Relaxed structures from a DFT study of these cases:
- tetrakis(dimethylamido)hafnium adsorbed on a full inhibitor layer of ethanethiol (bound by EtSH → C2H5S* + ½ H2; 6.3 per nm²) on bare Ru(0001)
- the reaction Hf(NMe2)4 → C8H23HfN4* + H* (by C-H scission; Hf(NMe2)4 = tetrakis(dimethylamido)hafnium) at a full inhibitor layer of ethanethiol (bound by EtSH → C2H5S* + ½ H2; 6.3 per nm²) on bare Ru(0001)
- the reaction Hf(NMe2)4 → Hf(NMe2)3* + NMe2* (Hf(NMe2)4 = tetrakis(dimethylamido)hafnium) at a full inhibitor layer of ethanethiol (bound by EtSH → C2H5S* + ½ H2; 6.3 per nm²) on bare Ru(0001)
- the reaction [C2H5S]* + Hf(NMe2)4 → NMe2* + [C2H5S]Hf(NMe2)3 (Hf(NMe2)4 = tetrakis(dimethylamido)hafnium) at a full inhibitor layer of ethanethiol (bound by EtSH → C2H5S* + ½ H2; 6.3 per nm²) on bare Ru(0001)
- tetrakis(dimethylamido)hafnium adsorbed on a full inhibitor layer of ethanethiol (bound by EtSH → C2H5S* + ½ H2; 6.3 per nm²), less one molecule per cell, on bare Ru(0001)
- the reaction Hf(NMe2)4 → C8H23HfN4* + H* (by C-H scission; Hf(NMe2)4 = tetrakis(dimethylamido)hafnium) at a full inhibitor layer of ethanethiol (bound by EtSH → C2H5S* + ½ H2; 6.3 per nm²), less one molecule per cell, on bare Ru(0001)
- the reaction [C2H5S]* + Hf(NMe2)4 → NMe2* + [C2H5S]Hf(NMe2)3 (Hf(NMe2)4 = tetrakis(dimethylamido)hafnium) at a full inhibitor layer of ethanethiol (bound by EtSH → C2H5S* + ½ H2; 6.3 per nm²), less one molecule per cell, on bare Ru(0001)
- the reaction Hf(NMe2)4 → Hf(NMe2)3* + NMe2* (Hf(NMe2)4 = tetrakis(dimethylamido)hafnium) at a full inhibitor layer of ethanethiol (bound by EtSH → C2H5S* + ½ H2; 6.3 per nm²), less one molecule per cell, on bare Ru(0001)

They can include metastable forms and reference structures, such as a clean host or a free molecule. Learned potentials proposed many of the starting structures, and made any amorphous part.

A slab (C28H74HfN4Ru100S10), relaxed in r2SCAN+rVV10 with the first 50 atoms held:
217
Lattice="13.485 0 0 -6.7425 11.6784 0 0 0 32.5" pbc="T T F"
Ru 0 1.557 6
Ru 2.697 1.557 6
Ru 5.394 1.557 6
Ru 8.091 1.557 6
Ru 10.788 1.557 6
Ru -1.349 3.893 6
Ru 1.348 3.893 6
Ru 4.045 3.893 6
Ru 6.742 3.893 6
Ru 9.439 3.893 6
Ru -2.697 6.229 6
Ru 0 6.229 6
Ru 2.697 6.229 6
Ru 5.394 6.229 6
Ru 8.091 6.229 6
Ru -4.046 8.564 6
Ru -1.349 8.564 6
Ru 1.348 8.564 6
Ru 4.045 8.564 6
Ru 6.742 8.564 6
Ru -5.394 10.9 6
Ru -2.697 10.9 6
Ru 0 10.9 6
Ru 2.697 10.9 6
Ru 5.394 10.9 6
Ru 1.348 0.779 8.126
Ru 4.045 0.779 8.126
Ru 6.742 0.779 8.126
Ru 9.439 0.779 8.126
Ru 12.136 0.779 8.126
Ru 0 3.114 8.126
Ru 2.697 3.114 8.126
Ru 5.394 3.114 8.126
Ru 8.091 3.114 8.126
Ru 10.788 3.114 8.126
Ru -1.349 5.45 8.126
Ru 1.348 5.45 8.126
Ru 4.045 5.45 8.126
Ru 6.742 5.45 8.126
Ru 9.439 5.45 8.126
Ru -2.697 7.786 8.126
Ru 0 7.786 8.126
Ru 2.697 7.786 8.126
Ru 5.394 7.786 8.126
Ru 8.091 7.786 8.126
Ru -4.046 10.121 8.126
Ru -1.349 10.121 8.126
Ru 1.348 10.121 8.126
Ru 4.045 10.121 8.126
Ru 6.742 10.121 8.126
Ru -0.003 1.552 10.229
Ru 2.695 1.552 10.246
Ru 5.394 1.563 10.245
Ru 10.791 1.552 10.241
Ru -1.35 3.893 10.238
Ru 4.044 3.89 10.248
Ru 6.744 3.887 10.217
Ru -2.697 6.227 10.243
Ru -0.002 6.228 10.229
Ru 2.7 6.221 10.243
Ru 5.378 6.236 10.239
Ru 8.098 6.218 10.245
Ru -4.043 8.566 10.24
Ru -1.358 8.572 10.24
Ru 1.353 8.561 10.246
Ru 4.045 8.565 10.247
Ru 6.736 8.564 10.234
Ru -2.7 10.897 10.244
Ru -0.006 10.898 10.235
Ru 5.384 10.901 10.249
Ru 8.089 1.584 10.271
Ru 1.353 3.885 10.25
Ru 9.428 3.878 10.268
Ru -5.393 10.902 10.252
Ru 2.698 10.898 10.254
Ru 1.339 0.779 12.31
Ru 4.014 0.77 12.323
Ru 6.734 0.766 12.308
Ru 9.472 0.772 12.275
Ru 12.102 0.759 12.318
Ru -0.013 3.104 12.299
Ru 2.735 3.136 12.331
Ru 5.403 3.088 12.298
Ru 10.789 3.106 12.312
Ru -1.331 5.439 12.304
Ru 1.357 5.442 12.296
Ru 4.018 5.441 12.334
Ru 6.74 5.471 12.281
Ru 9.464 5.505 12.325
Ru -2.722 7.785 12.32
Ru -0.004 7.78 12.295
Ru 2.723 7.803 12.32
Ru 5.405 7.765 12.314
Ru 8.099 7.79 12.291
Ru -1.339 10.108 12.309
Ru 1.352 10.109 12.296
Ru 4.004 10.127 12.347
Ru 6.735 10.12 12.299
Ru -4.028 10.151 12.327
Ru 8.179 3.081 12.557
S -0.103 1.593 14.025
S 6.646 3.996 13.959
S 0.007 6.255 14.015
S 6.735 8.604 14.02
S -0.018 10.91 14.031
S 3.524 4.163 14.302
S -3.22 6.561 14.271
S 3.491 8.819 14.283
S -3.268 11.227 14.277
S 9.685 3.029 14.374
H 10.45 0.8 14.939
H 8.688 0.9 14.917
C 9.597 1.404 15.26
H 1.364 4.332 15.314
H 8.142 6.845 15.306
H 1.311 8.9 15.267
H -5.389 11.484 15.331
H 2.287 1.309 15.384
H -4.356 8.309 15.436
C 2.33 0.231 15.547
H 2.307 5.816 15.52
C 2.34 4.728 15.586
C 9.129 7.224 15.553
C 2.274 9.295 15.584
H 2.218 10.383 15.589
H 5.552 0.191 15.821
C -0.502 1.824 15.824
H -1.333 2.532 15.8
C 6.654 4.039 15.785
C -0.36 6.483 15.818
H -1.112 7.268 15.803
C 6.365 8.788 15.831
H 5.583 9.545 15.842
C -0.434 11.088 15.831
H 6.854 1.918 15.933
H 5.103 7.048 15.903
H -1.755 9.395 15.886
H -1.713 4.817 15.965
H 5.954 4.839 16.025
H 5.157 11.641 15.997
H 5.194 2.495 16.065
H 7.667 4.332 16.075
H 0.367 2.321 16.261
C 6.229 2.706 16.345
H 0.557 6.87 16.267
H 7.271 9.197 16.284
H 0.467 11.467 16.314
C -0.876 5.247 16.518
C 5.899 7.509 16.494
C -0.957 9.833 16.489
C 12.627 0.549 16.56
H -0.105 4.491 16.64
H 6.708 6.793 16.613
H -0.174 9.094 16.635
H 6.753 11.599 16.737
C 9.572 1.638 16.76
C -3.925 6.802 16.944
H 2.857 7.677 16.911
C 2.702 8.758 16.937
C -3.943 11.569 16.949
H 2.857 3.168 17.003
C 2.793 4.259 16.956
H 9.606 5.713 17.033
H 8.664 2.157 17.069
H 10.416 2.25 17.079
H -3.865 10.488 17.094
H 3.777 0.328 17.164
H 3.779 4.659 17.205
H -2.942 7.204 17.201
H 9.619 0.69 17.307
H 3.634 9.219 17.272
H 6.329 2.701 17.435
H 12.19 0.795 17.531
H -1.23 5.522 17.517
H 5.504 7.732 17.49
H -1.367 10.085 17.472
H 2.095 0.282 17.69
H 2.093 4.593 17.729
H 8.847 7.177 17.687
H 1.937 8.972 17.692
H 5.914 4.903 18.291
H 1.196 11.106 18.454
H 6.727 0.692 18.682
H -1.74 3.304 18.66
H 7.501 5.375 18.906
C 7.39 0.005 19.214
H 4.823 2.869 19.207
C 6.532 4.962 19.197
H 11.219 1.802 19.438
H -2.966 5.472 19.375
C 11.357 2.874 19.596
N 6.694 3.665 19.813
H 0.021 10.965 19.768
H 6.042 5.68 19.873
N 10.113 3.483 19.999
N 8.29 0.722 20.085
C 5.418 3.045 20.117
H 3.08 10.942 20.063
C 10.251 4.9 20.275
H -1.345 3.009 20.36
H 5.562 2.07 20.6
Hf 8.327 2.704 20.556
H 9.307 5.316 20.652
H 4.808 3.662 20.794
C 2.449 11.499 20.773
H -2.468 5.097 21.04
H 9.86 0.37 21.444
H 1.909 10.759 21.383
N 8.346 2.879 22.593
H 10.433 2.701 22.746
H 6.27 3.123 22.823
C 9.552 2.789 23.388
C 7.176 3.04 23.428
H 9.69 3.68 24.019
H 7.241 3.947 24.048
H 9.537 1.918 24.062
H 7.041 2.19 24.115

A slab (C28H74HfN4Ru100S10), relaxed in r2SCAN+rVV10 with the first 50 atoms held:
217
Lattice="13.485 0 0 -6.7425 11.6784 0 0 0 32.5" pbc="T T F"
Ru 0 1.557 6
Ru 2.697 1.557 6
Ru 5.394 1.557 6
Ru 8.091 1.557 6
Ru 10.788 1.557 6
Ru -1.349 3.893 6
Ru 1.348 3.893 6
Ru 4.045 3.893 6
Ru 6.742 3.893 6
Ru 9.439 3.893 6
Ru -2.697 6.229 6
Ru 0 6.229 6
Ru 2.697 6.229 6
Ru 5.394 6.229 6
Ru 8.091 6.229 6
Ru -4.046 8.564 6
Ru -1.349 8.564 6
Ru 1.348 8.564 6
Ru 4.045 8.564 6
Ru 6.742 8.564 6
Ru -5.394 10.9 6
Ru -2.697 10.9 6
Ru 0 10.9 6
Ru 2.697 10.9 6
Ru 5.394 10.9 6
Ru 1.348 0.779 8.126
Ru 4.045 0.779 8.126
Ru 6.742 0.779 8.126
Ru 9.439 0.779 8.126
Ru 12.136 0.779 8.126
Ru 0 3.114 8.126
Ru 2.697 3.114 8.126
Ru 5.394 3.114 8.126
Ru 8.091 3.114 8.126
Ru 10.788 3.114 8.126
Ru -1.349 5.45 8.126
Ru 1.348 5.45 8.126
Ru 4.045 5.45 8.126
Ru 6.742 5.45 8.126
Ru 9.439 5.45 8.126
Ru -2.697 7.786 8.126
Ru 0 7.786 8.126
Ru 2.697 7.786 8.126
Ru 5.394 7.786 8.126
Ru 8.091 7.786 8.126
Ru -4.046 10.121 8.126
Ru -1.349 10.121 8.126
Ru 1.348 10.121 8.126
Ru 4.045 10.121 8.126
Ru 6.742 10.121 8.126
Ru -0.004 1.558 10.233
Ru 8.091 1.562 10.245
Ru 10.785 1.556 10.242
Ru -1.347 3.905 10.249
Ru 6.743 3.888 10.223
Ru 9.441 3.887 10.244
Ru -2.698 6.228 10.247
Ru 0.001 6.228 10.215
Ru 5.382 6.234 10.243
Ru 8.095 6.226 10.246
Ru -4.042 8.56 10.243
Ru -1.362 8.574 10.236
Ru 1.362 8.558 10.237
Ru 4.048 8.564 10.249
Ru 6.74 8.563 10.228
Ru -5.39 10.898 10.236
Ru -2.697 10.903 10.243
Ru -0.006 10.902 10.228
Ru 2.7 10.899 10.239
Ru 5.383 10.901 10.239
Ru 2.707 1.558 10.26
Ru 5.384 1.567 10.26
Ru 1.36 3.91 10.264
Ru 4.054 3.886 10.261
Ru 2.674 6.213 10.272
Ru 1.338 0.763 12.292
Ru 6.748 0.768 12.296
Ru 9.455 0.805 12.317
Ru 12.138 0.758 12.302
Ru -0.02 3.088 12.301
Ru 8.092 3.119 12.308
Ru 10.759 3.099 12.33
Ru -1.344 5.431 12.311
Ru 4.054 5.489 12.276
Ru 6.737 5.46 12.286
Ru 9.475 5.474 12.325
Ru -2.723 7.781 12.33
Ru 0.004 7.807 12.264
Ru 2.727 7.823 12.337
Ru 5.405 7.767 12.32
Ru 8.105 7.784 12.295
Ru -4.031 10.142 12.317
Ru -1.334 10.107 12.309
Ru 1.356 10.126 12.287
Ru 4.019 10.112 12.326
Ru 6.744 10.117 12.287
Ru 4.013 0.744 12.38
Ru 5.401 3.124 12.372
Ru 2.721 3.154 12.359
Ru 1.403 5.413 12.546
H 4.102 2.293 13.358
S -0.04 1.554 14.021
S 6.737 4.005 14.037
S -0.08 6.391 13.97
S 6.757 8.611 14.013
S -0.006 10.938 14.021
S 10.24 1.818 14.276
S -3.221 6.505 14.284
S 3.514 8.895 14.297
S -3.255 11.108 14.297
S 2.095 4.155 14.387
H 4.325 4.811 14.969
H 3.221 6.185 15.035
H 8.081 2.113 15.266
C 3.346 5.137 15.32
H 8.113 6.696 15.32
H -5.387 11.448 15.318
H 2.357 1.222 15.416
H 9.105 3.551 15.425
H 1.398 9.202 15.361
H 2.364 10.684 15.376
C 9.073 2.467 15.536
H -4.395 8.159 15.542
C 2.35 0.14 15.558
C 9.1 7.069 15.587
C 2.385 9.61 15.56
H 5.599 0.321 15.776
C -0.366 1.888 15.817
H -1.115 2.678 15.779
C -0.09 6.532 15.801
C 6.454 8.988 15.803
H 5.702 9.773 15.751
C -0.368 11.235 15.817
C 6.518 4.249 15.873
H 4.937 2.781 16.005
H -1.463 4.905 16.019
H 5.939 5.165 15.962
H -0.784 7.357 15.971
H -1.644 9.515 16.033
H 11.765 0.245 16.115
H 0.917 6.852 16.081
H 5.129 7.329 16.121
H 0.567 2.303 16.201
H 7.389 9.408 16.179
H 0.543 11.669 16.235
H 7.514 4.44 16.272
H 0.209 4.493 16.431
C 5.845 3.07 16.541
C -0.548 5.27 16.49
C 12.63 0.695 16.606
H 6.503 2.205 16.572
C 5.971 7.811 16.622
C -0.833 10.01 16.573
H -0.028 9.297 16.735
H 6.659 11.617 16.728
C 3.168 4.946 16.819
H 6.757 7.077 16.79
C 9.471 2.04 16.935
C 9.575 6.564 16.934
H 9.497 0.951 17.034
H 9.592 5.47 16.968
C 2.855 9.291 16.966
C -3.963 11.43 16.96
H 3.135 3.889 17.09
H 2.932 8.213 17.133
H -3.897 10.344 17.077
H 3.756 0.171 17.21
H 10.457 2.423 17.201
H 2.242 5.408 17.167
H -2.902 6.912 17.167
H 3.832 9.733 17.172
H 3.996 5.409 17.366
H -0.769 5.494 17.536
H 12.325 1.024 17.605
H 5.576 3.326 17.57
H 5.628 8.161 17.6
H -1.212 10.301 17.556
H 2.06 0.129 17.693
H 8.755 2.431 17.666
H 8.917 6.91 17.737
H 2.147 9.695 17.698
H 0.465 7.53 18.555
H -2.326 4.329 18.797
H 7.59 5.213 18.783
H -2.979 8.516 19.035
H -0.837 3.529 19.32
N -1.423 7.115 19.374
C 0.016 7.136 19.48
H 7.537 7.648 19.479
C -1.881 3.744 19.609
H 0.402 6.127 19.642
C -2.085 8.301 19.624
H 11.074 2.779 19.652
H 8.663 4.12 19.681
C 8.022 4.999 19.776
H -1.529 9.167 19.984
N 8.772 6.118 20.286
H 0.372 7.783 20.299
H 7.183 4.735 20.438
C 7.955 7.305 20.44
H 8.546 8.134 20.848
N -1.966 4.455 20.866
Hf -2.77 6.335 20.859
H 7.109 7.134 21.122
H -0.335 3.47 21.784
C -1.403 3.687 21.951
H 11.575 2.718 22.067
H -0.521 6.946 22.415
N -2.593 6.942 22.782
H -1.496 4.231 22.893
C -1.236 7.22 23.204
H 8.911 7.053 23.442
H -1.08 8.285 23.43
C -3.563 7.255 23.802
H -0.958 6.643 24.099
H -3.514 8.313 24.102
H -3.405 6.654 24.71

A slab (C28H74HfN4Ru100S10, net moment 1 μB), relaxed in r2SCAN+rVV10 with the first 50 atoms held:
217
Lattice="13.485 0 0 -6.7425 11.6784 0 0 0 32.5" pbc="T T F"
Ru 0 1.557 6
Ru 2.697 1.557 6
Ru 5.394 1.557 6
Ru 8.091 1.557 6
Ru 10.788 1.557 6
Ru -1.349 3.893 6
Ru 1.348 3.893 6
Ru 4.045 3.893 6
Ru 6.742 3.893 6
Ru 9.439 3.893 6
Ru -2.697 6.229 6
Ru 0 6.229 6
Ru 2.697 6.229 6
Ru 5.394 6.229 6
Ru 8.091 6.229 6
Ru -4.046 8.564 6
Ru -1.349 8.564 6
Ru 1.348 8.564 6
Ru 4.045 8.564 6
Ru 6.742 8.564 6
Ru -5.394 10.9 6
Ru -2.697 10.9 6
Ru 0 10.9 6
Ru 2.697 10.9 6
Ru 5.394 10.9 6
Ru 1.348 0.779 8.126
Ru 4.045 0.779 8.126
Ru 6.742 0.779 8.126
Ru 9.439 0.779 8.126
Ru 12.136 0.779 8.126
Ru 0 3.114 8.126
Ru 2.697 3.114 8.126
Ru 5.394 3.114 8.126
Ru 8.091 3.114 8.126
Ru 10.788 3.114 8.126
Ru -1.349 5.45 8.126
Ru 1.348 5.45 8.126
Ru 4.045 5.45 8.126
Ru 6.742 5.45 8.126
Ru 9.439 5.45 8.126
Ru -2.697 7.786 8.126
Ru 0 7.786 8.126
Ru 2.697 7.786 8.126
Ru 5.394 7.786 8.126
Ru 8.091 7.786 8.126
Ru -4.046 10.121 8.126
Ru -1.349 10.121 8.126
Ru 1.348 10.121 8.126
Ru 4.045 10.121 8.126
Ru 6.742 10.121 8.126
Ru -0.004 1.558 10.231
Ru 8.092 1.563 10.245
Ru 10.785 1.556 10.242
Ru -1.346 3.905 10.247
Ru 6.743 3.888 10.223
Ru 9.441 3.889 10.245
Ru -2.698 6.228 10.249
Ru 0.002 6.228 10.215
Ru 5.381 6.234 10.242
Ru 8.095 6.226 10.246
Ru -4.042 8.559 10.243
Ru -1.363 8.573 10.236
Ru 1.362 8.558 10.237
Ru 4.047 8.564 10.249
Ru 6.74 8.563 10.227
Ru -5.39 10.897 10.235
Ru -2.697 10.903 10.243
Ru -0.006 10.902 10.228
Ru 2.701 10.901 10.241
Ru 5.383 10.901 10.239
Ru 2.707 1.557 10.259
Ru 5.383 1.567 10.26
Ru 1.361 3.911 10.263
Ru 4.054 3.886 10.261
Ru 2.675 6.213 10.272
Ru 1.339 0.762 12.29
Ru 6.748 0.767 12.294
Ru 9.454 0.808 12.323
Ru 12.138 0.757 12.301
Ru -0.02 3.088 12.298
Ru 8.092 3.119 12.308
Ru 10.762 3.1 12.326
Ru -1.344 5.43 12.311
Ru 4.054 5.489 12.275
Ru 6.736 5.459 12.284
Ru 9.475 5.476 12.329
Ru -2.722 7.778 12.331
Ru 0.004 7.806 12.264
Ru 2.726 7.822 12.336
Ru 5.403 7.766 12.319
Ru 8.104 7.784 12.295
Ru -4.031 10.14 12.316
Ru -1.335 10.107 12.307
Ru 1.357 10.127 12.286
Ru 4.019 10.112 12.327
Ru 6.743 10.117 12.287
Ru 4.012 0.742 12.382
Ru 5.399 3.123 12.373
Ru 2.719 3.152 12.358
Ru 1.403 5.414 12.549
H 4.101 2.292 13.359
S -0.036 1.552 14.015
S 6.737 4.004 14.034
S -0.083 6.391 13.973
S 6.748 8.61 14.013
S -0.008 10.939 14.016
S 10.248 1.844 14.278
S -3.219 6.513 14.299
S 3.508 8.893 14.297
S -3.251 11.097 14.299
S 2.088 4.145 14.386
H 4.322 4.761 14.982
H 3.245 6.156 15.043
H 8.122 2.19 15.321
C 3.349 5.105 15.328
H -5.399 11.441 15.286
H 9.142 3.638 15.363
H 8.122 6.729 15.353
H 1.386 9.194 15.353
H 2.348 10.68 15.376
H 2.367 1.194 15.45
C 9.12 2.563 15.537
H -4.405 8.214 15.484
C 2.338 0.108 15.556
C 9.107 7.128 15.585
C 2.372 9.605 15.556
H 5.682 9.778 15.74
H 5.623 0.388 15.756
C -0.359 1.884 15.809
H -1.096 2.684 15.773
C -0.06 6.551 15.806
C 6.438 8.998 15.8
C -0.343 11.304 15.804
C 6.538 4.295 15.865
H 5.944 5.203 15.934
H -0.727 7.396 15.982
H 11.756 0.252 16.084
H 4.994 2.794 16.06
H -1.491 4.982 16.092
H 0.961 6.845 16.065
H 5.11 7.348 16.143
H -1.621 9.606 16.13
H 7.322 0.076 16.18
H 0.58 2.283 16.199
H 7.537 4.515 16.244
H 7.37 9.428 16.175
H 0.186 4.489 16.371
C -0.53 5.296 16.505
C 12.619 0.692 16.587
C 5.894 3.129 16.582
C 5.961 7.828 16.631
C -0.789 10.113 16.625
H 6.571 2.28 16.656
H 6.64 11.607 16.71
C 3.159 4.913 16.824
H 6.744 7.091 16.791
H 0.015 9.398 16.792
C 9.562 2.218 16.946
H 9.66 5.617 17.045
C 9.594 6.706 16.959
C 2.838 9.286 16.963
H -3.958 10.253 17.027
C -4.005 11.344 16.951
H 9.609 1.137 17.101
H 3.137 3.856 17.095
H 2.94 8.208 17.118
H 3.714 0.058 17.241
H 10.547 2.632 17.169
H 2.223 5.361 17.163
H -2.898 7.112 17.166
H 3.804 9.747 17.181
H 3.974 5.388 17.38
H 12.305 1.015 17.585
H 5.615 3.426 17.597
H -0.657 5.482 17.576
H 5.632 8.185 17.612
H -1.13 10.468 17.603
H 2.01 0.025 17.687
H 8.854 2.632 17.673
H 8.913 7.069 17.736
H 2.113 9.665 17.693
H 7.542 0.385 18.366
H 1.016 7.312 18.493
H -2.194 8.953 19.007
H 5.323 1.57 19.08
H -0.582 7.199 19.244
C 7.546 0.366 19.463
C 0.488 7.258 19.457
H -3.818 9.392 19.526
C 5.199 0.672 19.673
H 2.813 8.593 19.697
H 7.768 1.38 19.817
H -3.225 7.734 19.771
C -2.937 8.795 19.801
H 1.621 11.39 19.779
H 0.784 6.312 19.937
H 4.216 0.363 20.003
N -0.469 11.571 19.986
N 0.783 8.401 20.291
C 2.198 8.492 20.602
H 2.551 7.6 21.143
N -2.407 9.18 21.095
Hf -0.486 9.791 21.07
H 2.403 9.359 21.241
H -4.267 9.676 21.963
H -3.738 8.011 22.247
C -3.384 9.048 22.151
H 5.984 0.502 22.904
N 0.07 10.25 22.965
H -2.95 9.348 23.106
H 1.003 8.407 23.356
C -0.197 11.534 23.584
C 0.815 9.369 23.841
H 7.475 0.38 23.85
H 1.788 9.8 24.121
H -0.785 11.421 24.506
H 0.268 9.17 24.773

A slab (C26H69HfN4Ru100S9), relaxed in r2SCAN+rVV10 with the first 50 atoms held:
209
Lattice="13.485 0 0 -6.7425 11.6784 0 0 0 32.5" pbc="T T F"
Ru 0 1.557 6
Ru 2.697 1.557 6
Ru 5.394 1.557 6
Ru 8.091 1.557 6
Ru 10.788 1.557 6
Ru -1.349 3.893 6
Ru 1.348 3.893 6
Ru 4.045 3.893 6
Ru 6.742 3.893 6
Ru 9.439 3.893 6
Ru -2.697 6.229 6
Ru 0 6.229 6
Ru 2.697 6.229 6
Ru 5.394 6.229 6
Ru 8.091 6.229 6
Ru -4.046 8.564 6
Ru -1.349 8.564 6
Ru 1.348 8.564 6
Ru 4.045 8.564 6
Ru 6.742 8.564 6
Ru -5.394 10.9 6
Ru -2.697 10.9 6
Ru 0 10.9 6
Ru 2.697 10.9 6
Ru 5.394 10.9 6
Ru 1.348 0.779 8.126
Ru 4.045 0.779 8.126
Ru 6.742 0.779 8.126
Ru 9.439 0.779 8.126
Ru 12.136 0.779 8.126
Ru 0 3.114 8.126
Ru 2.697 3.114 8.126
Ru 5.394 3.114 8.126
Ru 8.091 3.114 8.126
Ru 10.788 3.114 8.126
Ru -1.349 5.45 8.126
Ru 1.348 5.45 8.126
Ru 4.045 5.45 8.126
Ru 6.742 5.45 8.126
Ru 9.439 5.45 8.126
Ru -2.697 7.786 8.126
Ru 0 7.786 8.126
Ru 2.697 7.786 8.126
Ru 5.394 7.786 8.126
Ru 8.091 7.786 8.126
Ru -4.046 10.121 8.126
Ru -1.349 10.121 8.126
Ru 1.348 10.121 8.126
Ru 4.045 10.121 8.126
Ru 6.742 10.121 8.126
Ru -0.008 1.561 10.238
Ru 8.089 1.559 10.248
Ru 1.358 3.892 10.242
Ru 4.051 3.891 10.237
Ru 6.735 3.888 10.236
Ru 9.425 3.891 10.249
Ru -2.689 6.226 10.234
Ru 8.089 6.219 10.24
Ru -4.039 8.564 10.228
Ru 6.741 8.563 10.228
Ru -2.699 10.898 10.244
Ru -0.003 10.9 10.239
Ru 2.703 10.896 10.248
Ru 5.387 10.905 10.239
Ru 10.791 1.542 10.25
Ru 2.697 1.563 10.264
Ru 5.395 1.564 10.254
Ru -1.344 3.905 10.264
Ru 0.003 6.229 10.255
Ru 2.693 6.227 10.25
Ru 5.385 6.235 10.251
Ru -1.345 8.565 10.251
Ru 1.357 8.557 10.259
Ru 4.049 8.564 10.251
Ru -5.39 10.904 10.253
Ru 1.334 0.79 12.31
Ru 4.007 0.76 12.326
Ru 6.725 0.797 12.319
Ru 9.439 0.794 12.324
Ru 12.121 0.761 12.313
Ru 0 3.142 12.302
Ru 2.708 3.129 12.33
Ru 5.414 3.112 12.329
Ru 8.104 3.102 12.328
Ru 10.767 3.12 12.293
Ru -1.367 5.448 12.347
Ru 6.768 5.424 12.274
Ru 9.382 5.444 12.312
Ru 1.32 5.461 12.316
Ru 4.058 5.474 12.32
Ru -2.707 7.808 12.301
Ru 0.045 7.769 12.344
Ru 2.743 7.815 12.341
Ru 5.428 7.763 12.321
Ru 8.117 7.782 12.281
Ru -4.02 10.141 12.32
Ru -1.337 10.102 12.304
Ru 1.351 10.123 12.305
Ru 4.034 10.136 12.329
Ru 6.747 10.123 12.296
S -0.137 1.65 14.025
S 4.122 3.952 14.037
S -2.832 6.288 14
S 6.85 8.569 13.988
S -0.036 10.905 14.026
S 9.346 2.255 14.153
S 0.468 6.366 14.279
S 3.634 8.897 14.286
S -3.337 11.204 14.286
H 7.324 1.684 15.283
H 2.693 6.478 15.28
H 2.448 10.698 15.322
H -5.538 11.231 15.251
H 2.048 1.081 15.53
H 1.562 9.178 15.451
H 11.397 0.176 15.607
C 8.189 2.263 15.611
H -1.896 9.225 15.603
C 2.538 9.64 15.567
C -4.591 11.674 15.558
H -1.507 2.631 15.674
H 7.877 3.302 15.725
H 5.775 4.226 15.706
C 1.684 6.355 15.679
C -0.749 1.849 15.761
H 4.829 1.831 15.785
C 4.717 3.974 15.792
H 1.71 4.199 15.764
H 7.356 6.367 15.837
C -2.891 6.495 15.825
C 6.816 8.456 15.817
C -0.445 10.783 15.834
H 5.619 6.683 15.917
H -3.596 7.314 15.994
H -0.288 8.625 15.985
H -1.185 11.568 15.992
H -1.887 6.823 16.102
H 5.996 9.11 16.118
H 9.214 4.878 16.168
H 7.764 8.874 16.165
C -1.001 9.425 16.193
C 12.157 0.558 16.295
H 10.913 4.424 16.313
H 4.196 4.788 16.298
C 6.596 7.029 16.263
H 1.444 7.204 16.322
H 0.091 2.221 16.351
C 4.488 2.631 16.446
C 1.491 5.044 16.423
H 0.468 11.032 16.376
H 6.184 11.47 16.407
C 10.191 5.216 16.519
H 3.428 2.471 16.648
H 9.177 0.686 16.712
H 0.458 4.944 16.767
C 8.841 1.713 16.86
H -3.984 10.097 16.913
C -4.145 11.178 16.92
C 3.116 9.413 16.951
H 9.708 2.311 17.148
H 3.314 8.352 17.126
H 4.056 9.953 17.083
H -3.209 11.647 17.233
H 11.698 0.726 17.273
H 2.146 4.991 17.299
H -1.259 9.395 17.256
H 5.033 2.564 17.392
H 6.639 6.963 17.355
H 10.135 5.372 17.6
H 8.13 1.725 17.693
H 2.421 9.758 17.724
H -4.905 11.404 17.675
H 7.291 4.131 17.841
H 6.101 9.418 18.321
H -4.202 7.678 18.402
H 6.014 5.011 18.688
C 6.87 4.348 18.836
H -2.501 7.415 18.814
H 9.475 3.759 19.047
H 4.621 7.426 18.968
H -3.219 9.03 18.977
C -3.412 7.956 19.116
H 6.491 3.396 19.242
C 6.532 9.36 19.33
H 7.575 9.68 19.269
N 7.846 4.947 19.715
N 6.448 8.024 19.872
C 8.959 4.055 19.972
C 5.084 7.544 19.96
H 5.99 10.087 19.954
H 8.633 3.129 20.472
H 5.048 6.564 20.456
N -3.815 7.652 20.474
H 4.445 8.223 20.545
H 9.701 4.536 20.62
Hf 7.849 6.769 20.639
H -1.86 7.451 21.258
C -2.797 8.001 21.436
H -2.553 9.073 21.396
H -3.138 7.77 22.447
N 7.511 6.489 22.623
H 7.967 4.444 22.732
H 6.935 8.497 22.862
C 7.64 5.262 23.377
C 7.038 7.581 23.451
H 6.683 4.964 23.833
H 6.055 7.359 23.896
H 8.369 5.36 24.195
H 7.73 7.793 24.279
